Relaxed surfaces of Dy2O3 (C2/m)

Miller indices refer to the conventional cell with roughly a = 13.9 Å, b = 3.5 Å, c = 8.6 Å, beta = 100.0°. A slab's termination, or an adsorbate's site, needn't be the most stable one. Unless it was free, the lattice is the bulk crystal's, which may come from another functional.

A (20-1) slab (12 Dy and 18 O atoms), relaxed in r2SCAN:
30
Lattice="3.4855 0 0 1.7427 10.0674 0 0 0 25.8746" pbc="T T F"
O 3.485 7.924 7.737
O 3.485 1.204 7.768
Dy 1.743 9.07 8.377
Dy 1.743 2.205 8.59
O 1.743 4.576 8.669
Dy 3.485 5.966 8.851
O 1.743 7.38 9.904
O 1.743 0.093 9.961
O 3.485 2.787 10.205
O 3.485 5.499 11.136
Dy 1.743 4.066 11.289
Dy 3.485 0.92 11.425
Dy 3.485 7.8 11.435
O 1.743 8.975 12.26
O 1.743 1.923 12.376
O 1.743 4.378 13.499
O 3.485 7.393 13.615
Dy 3.485 5.381 14.449
Dy 1.743 8.568 14.439
Dy 1.743 2.235 14.586
O 3.485 0.802 14.739
O 3.485 3.514 15.669
O 1.743 6.208 15.913
O 3.485 8.989 15.971
Dy 3.485 0.335 17.023
O 1.743 1.725 17.206
Dy 1.743 4.096 17.285
Dy 3.485 7.299 17.498
O 3.485 5.098 18.106
O 1.743 8.444 18.137

A (401) slab (24 Dy and 36 O atoms), relaxed in r2SCAN:
60
Lattice="3.4855 0 0 -1.7427 19.6405 0 0 0 27.0129" pbc="T T F"
O 1.743 13.99 7.994
O 1.743 0.72 8.155
O 1.743 11.018 8.441
O 0 7.534 8.457
Dy 0 12.775 8.62
Dy 1.743 6.3 8.902
O 0 4.531 9.017
Dy 1.743 19.388 8.984
Dy 1.743 2.777 9.199
Dy 0 9.639 9.201
Dy 1.743 15.729 9.294
O 0 17.436 9.322
O 0 1.712 9.946
O 0 14.577 9.967
O 1.743 9.068 10.532
O 0 11.697 10.741
O 1.743 6.083 11.01
O 1.743 19.048 11.269
O 1.743 3.242 11.391
Dy 0 4.783 11.725
Dy 0 17.746 11.688
O 1.743 16.074 11.8
Dy 1.743 11.006 11.944
Dy 0 14.244 12.104
Dy 0 1.577 12.154
Dy 1.743 7.828 12.407
O 0 9.386 12.74
O 1.743 13.125 12.717
O 0 6.544 13.129
O 1.743 1.008 13.384
O 0 3.521 13.629
O 0 17.626 13.884
O 1.743 11.044 14.296
O 0 14.783 14.273
Dy 1.743 16.342 14.606
Dy 1.743 2.952 14.859
Dy 0 9.925 14.909
Dy 1.743 13.164 15.069
O 1.743 8.095 15.213
Dy 0 6.424 15.324
Dy 0 19.387 15.288
O 0 1.287 15.622
O 1.743 5.122 15.744
O 1.743 18.087 16.002
O 0 12.472 16.272
O 1.743 15.101 16.481
O 0 9.593 17.046
O 1.743 2.817 17.067
O 0 6.734 17.691
Dy 1.743 8.44 17.719
Dy 0 1.752 17.814
Dy 0 14.531 17.812
Dy 1.743 4.781 18.029
O 0 19.639 17.996
Dy 1.743 17.869 18.111
Dy 0 11.394 18.393
O 1.743 13.152 18.572
O 0 16.636 18.556
O 0 3.809 18.858
O 1.743 10.179 19.019

A (11-2) slab (24 Dy and 36 O atoms), relaxed in r2SCAN:
60
Lattice="7.17 0 0 -3.1524 10.6087 0 0 0 25.9063" pbc="T T F"
O 3.587 3.929 8.013
O 2.399 0.249 8.141
O -1.838 7.383 8.19
Dy 3.557 6.074 8.551
Dy 2.081 2.389 8.675
Dy -2.42 9.466 8.652
O 2.694 8.558 8.782
O 6.522 0.996 9.006
O 0.402 4.191 9.084
Dy 1.211 10.314 9.138
Dy 5.506 3.191 9.153
Dy -0.239 6.475 9.427
O 3.912 1.819 9.719
O 5.076 5.298 9.827
O 0.176 8.556 10.15
O 2.186 6.105 10.291
O 1.546 2.218 10.84
O -2.643 9.454 10.796
Dy 2.502 8.173 11.135
Dy -0.176 0.891 11.261
Dy 1.123 4.345 11.344
O 1.828 10.492 11.423
O 5.855 3.053 11.575
O -0.357 6.195 11.745
Dy 3.486 1.753 11.855
Dy 4.763 5.25 11.967
Dy -0.998 8.581 12.051
O 3.074 3.916 12.343
O 4.178 7.308 12.406
O 2.485 0.006 12.868
O 1.297 8.148 13.038
O 6.773 0.846 13.5
O 0.707 4.238 13.563
Dy 6.188 2.904 13.939
Dy 1.627 10.182 13.856
Dy 0.296 6.401 14.051
O 4.138 1.959 14.161
O 5.096 5.101 14.331
O -1.199 8.271 14.484
Dy 2.658 3.809 14.563
Dy 3.957 7.263 14.645
Dy -1.873 10.59 14.771
O 2.235 5.936 15.067
O 3.272 9.309 15.11
O 1.596 2.049 15.615
O 0.453 10.207 15.756
O 5.875 2.857 16.08
O -0.131 6.335 16.188
Dy 4.02 1.679 16.48
O 3.38 3.963 16.822
Dy 5.446 4.963 16.753
Dy -0.582 8.449 16.768
O 4.43 7.158 16.901
O -2.065 10.205 17.125
Dy 1.7 5.766 17.231
Dy 3.049 9.297 17.254
Dy 0.225 2.08 17.355
O 5.619 0.771 17.716
O 1.383 7.905 17.766
O 0.195 4.225 17.893

A (110) slab (24 Dy and 36 O atoms), relaxed in r2SCAN:
60
Lattice="7.17 0 0 -1.4581 8.4713 0 0 0 29.7157" pbc="T T F"
O 4.479 6.21 8.071
O 2.424 0.018 8.573
Dy -0.638 6.982 8.552
O 1.324 5.718 8.809
Dy 2.771 7.263 9.061
Dy 4.421 4.482 9.44
O 6.047 3.029 9.635
O 5.588 8.408 10.022
O 6.175 5.6 10.173
Dy 0.721 4.222 10.28
Dy 2.002 1.041 10.453
O 2.847 3.188 10.478
O 3.993 0.153 10.846
O 3.529 5.955 11.005
Dy 5.759 1.501 11.117
Dy 5.536 6.877 11.783
O 0.525 2.258 11.964
O 0.187 8.067 12.133
O 1.087 5.116 12.265
Dy 2.149 7.169 12.555
Dy 3.292 4.147 12.683
O 4.995 2.685 12.857
O 4.354 8.223 13.204
O 5.232 5.308 13.315
Dy -0.24 3.901 13.593
Dy 1.16 0.971 13.843
O 2.322 2.869 14.199
O 1.642 8.446 14.322
O 2.707 5.749 14.509
Dy 4.757 1.35 14.597
Dy 4.736 6.538 15.119
O 6.787 2.139 15.207
O -0.777 7.913 15.393
O 0.002 5.019 15.517
Dy 1.163 6.917 15.872
Dy 2.563 3.988 16.123
O 4.262 2.58 16.4
O 3.681 8.136 16.512
O 4.498 5.204 16.859
Dy 6.201 3.741 17.033
Dy 0.174 0.719 17.161
O 1.236 2.772 17.45
O 0.678 8.293 17.582
O 1.798 5.631 17.752
Dy 3.957 1.011 17.933
Dy 3.734 6.387 18.599
O 5.965 1.933 18.71
O 5.501 7.735 18.869
O -0.524 4.7 19.238
Dy 0.321 6.848 19.263
Dy 1.602 3.666 19.436
O 3.318 2.288 19.542
O 2.447 7.951 19.693
O 3.446 4.859 20.081
Dy 5.072 3.406 20.276
Dy 6.722 0.625 20.655
O 0.999 2.17 20.906
O -0.101 7.87 21.143
Dy 2.961 0.906 21.163
O 5.014 1.678 21.645

A (11-3) slab (30 Dy and 45 O atoms), relaxed in r2SCAN:
75
Lattice="7.17 0 0 3.1705 12.9317 0 0 0 25.6336" pbc="T T F"
O 2.423 0.251 7.745
O 7.826 4.276 8.006
Dy 7.274 6.561 7.983
Dy 1.782 2.313 8.083
O 5.279 5.563 8.073
O 7.497 8.666 8.072
Dy 5.753 3.457 8.371
O 4.324 9.89 8.418
O 6.886 1.425 8.509
Dy 4.025 11.972 8.703
O 3.907 2.333 8.772
Dy 4.334 0.01 8.866
O 9.03 11.331 9.011
O 2.181 6.566 9.063
Dy 2.383 8.871 9.055
Dy 6.073 9.301 9.642
O 6.232 11.513 10.032
Dy 4.477 6.113 10.05
O 6.688 6.803 10.114
O 1.609 2.737 10.189
Dy 8.338 4.952 10.27
O 5.892 3.733 10.529
O 4.157 8.204 10.457
O 3.66 12.482 10.805
Dy 7.024 1.61 10.876
O 8.388 9.171 10.896
O 4.952 0.697 10.983
Dy 3.588 2.593 11.107
O 3.147 4.777 11.173
Dy 8.868 11.279 11.342
Dy 5.367 11.823 12.057
Dy 7.375 7.611 12.244
O 5.972 9.523 12.329
O 7.901 5.369 12.373
O 2.516 1.075 12.508
Dy 4.022 8.469 12.618
O 3.38 10.637 12.67
O 5.052 6.391 12.817
O 6.725 2.144 12.964
Dy 6.083 4.313 13.016
O 7.588 11.707 13.126
O 4.132 3.259 13.304
O 2.203 7.412 13.26
Dy 2.729 5.17 13.389
Dy 4.738 0.958 13.577
Dy 1.236 1.502 14.292
O 6.957 8.005 14.461
Dy 6.516 10.189 14.527
O 1.716 3.61 14.737
O 5.152 12.085 14.651
O 6.445 0.299 14.828
Dy 3.08 11.172 14.758
O 4.212 9.049 15.104
O 5.947 4.577 15.177
Dy 8.937 7.829 15.364
O 8.496 10.044 15.445
O 3.417 5.978 15.519
O 3.872 1.268 15.602
Dy 5.628 6.669 15.583
Dy 4.031 3.481 15.991
O 1.074 1.45 16.622
Dy 7.721 3.91 16.578
O 7.923 6.215 16.57
Dy 5.77 12.771 16.768
Dy 6.08 0.809 16.93
O 6.197 10.449 16.861
O 3.218 11.357 17.124
O 5.78 2.891 17.216
Dy 4.351 9.325 17.263
O 2.607 4.115 17.562
O 4.826 7.219 17.56
O 2.279 8.505 17.627
Dy 8.322 10.468 17.551
Dy 2.83 6.22 17.65
O 7.681 12.53 17.889

A (312) slab (30 Dy and 45 O atoms), relaxed in r2SCAN:
75
Lattice="8.7009 0 0 2.9871 10.6565 0 0 0 26.1771" pbc="T T F"
O 10.368 8.924 7.733
O 2.911 5.006 7.865
O 8.783 5.05 8.004
Dy 10.161 6.767 8.031
Dy 1.46 3.332 8.33
O 4.087 0.607 8.488
Dy 5.043 2.489 8.475
O 6.681 1.222 8.741
O 1.038 0.957 8.961
Dy 8.765 9.888 8.986
Dy 3.379 9.44 9.076
O 5.951 6.724 9.536
Dy 4.219 5.493 9.641
O 3.178 3.014 9.707
O 2.859 7.25 9.651
O 8.66 7.516 9.698
Dy 7.739 5.342 9.907
O 5.969 3.833 9.977
O 9.099 3.505 10.159
Dy 2.905 0.8 10.403
Dy 8.07 1.62 10.385
O 4.885 9.444 10.702
O 10.59 9.872 10.684
O 7.603 10.01 10.893
Dy 6.564 8.048 11.176
Dy 10.174 7.541 11.383
O 3.703 5.154 11.729
O 9.369 5.55 11.722
Dy 2.022 3.686 11.767
O 1.05 1.378 11.919
O 6.881 1.813 12.222
O 6.449 5.862 12.217
O 3.911 2.031 12.267
Dy 5.56 3.615 12.277
Dy 8.861 10.572 12.615
Dy 3.898 9.834 12.715
O 2.87 7.854 13.025
O 8.547 8.117 13.089
O 5.523 8.38 13.153
Dy 4.494 6.4 13.462
Dy 8.232 5.662 13.562
Dy 8.546 1.963 13.9
O 1.494 3.547 13.91
O 7.225 3.764 13.955
O 10.644 10.372 13.96
O 4.355 4.2 14.258
O 1.702 0.423 14.448
Dy 3.383 1.891 14.41
O 4.737 0.028 14.455
Dy 6.92 8.693 14.794
Dy 10.529 8.186 15.001
O 9.49 6.225 15.284
O 6.503 6.362 15.493
O 3.507 6.79 15.475
Dy 6.036 3.958 15.793
Dy 2.5 4.778 15.774
O 5.007 2.073 16.018
O 8.137 1.745 16.2
Dy 6.367 0.235 16.27
Dy 1.186 0.084 16.536
O 2.227 2.564 16.47
O 8.433 8.718 16.479
O 5.533 8.985 16.526
O 11.142 9.51 16.641
Dy 5.013 6.794 17.101
O 4.367 4.621 17.216
Dy 8.328 6.347 17.191
O 7.425 4.355 17.436
Dy 9.063 3.088 17.702
O 10.019 4.971 17.689
Dy 3.945 2.245 17.847
Dy 6.932 9.467 18.146
O 5.323 0.528 18.174
O 2.494 0.572 18.312
O 6.725 7.311 18.444

A (100) slab (24 Dy and 36 O atoms), relaxed in r2SCAN:
60
Lattice="6.9709 0 0 0 8.5959 0 0 0 29.0357" pbc="T T F"
O 5.228 1.066 7.996
O 1.743 3.521 8.01
O 5.228 3.873 8.132
Dy 3.611 2.51 8.426
Dy 6.845 2.51 8.426
O 0.012 6.664 9.473
O 3.473 6.664 9.473
Dy 1.743 5.039 9.626
Dy 5.228 8.366 9.705
Dy 5.228 5.227 9.803
O 0.187 0.965 9.954
O 3.299 0.965 9.954
O 3.495 3.804 10.437
O 6.961 3.804 10.437
Dy 1.743 7.996 10.355
O 1.743 6.109 11.751
O 5.228 0.569 11.915
Dy 3.49 1.986 11.925
Dy 6.966 1.986 11.925
O 5.228 6.093 11.947
O 1.743 0.58 12.185
O 1.743 3.349 12.749
Dy 0.008 5.086 12.748
Dy 3.477 5.086 12.748
O 5.228 3.322 12.836
Dy 5.228 8.099 13.894
O 0.028 6.807 14.145
O 3.458 6.807 14.145
Dy 1.743 8.152 14.092
O 3.526 1.216 14.518
O 6.931 1.216 14.518
Dy 1.743 2.877 14.944
O 0.028 4.222 14.89
O 3.458 4.222 14.89
Dy 5.228 2.929 15.141
O 5.228 7.707 16.2
Dy 0.008 5.942 16.288
Dy 3.477 5.942 16.288
O 1.743 7.68 16.287
O 1.743 1.852 16.85
Dy 3.49 0.446 17.111
Dy 6.966 0.446 17.111
O 5.228 1.864 17.121
O 5.228 4.935 17.089
O 1.743 4.919 17.284
O 3.495 7.224 18.598
O 6.961 7.224 18.598
Dy 1.743 3.032 18.681
O 0.187 1.468 19.082
O 3.299 1.468 19.082
Dy 5.228 5.801 19.233
Dy 5.228 2.662 19.331
Dy 1.743 5.99 19.41
O 0.012 4.365 19.563
O 3.473 4.365 19.563
Dy 3.611 8.518 20.609
Dy 6.845 8.518 20.609
O 5.228 7.155 20.904
O 5.228 1.367 21.039
O 1.743 7.508 21.026
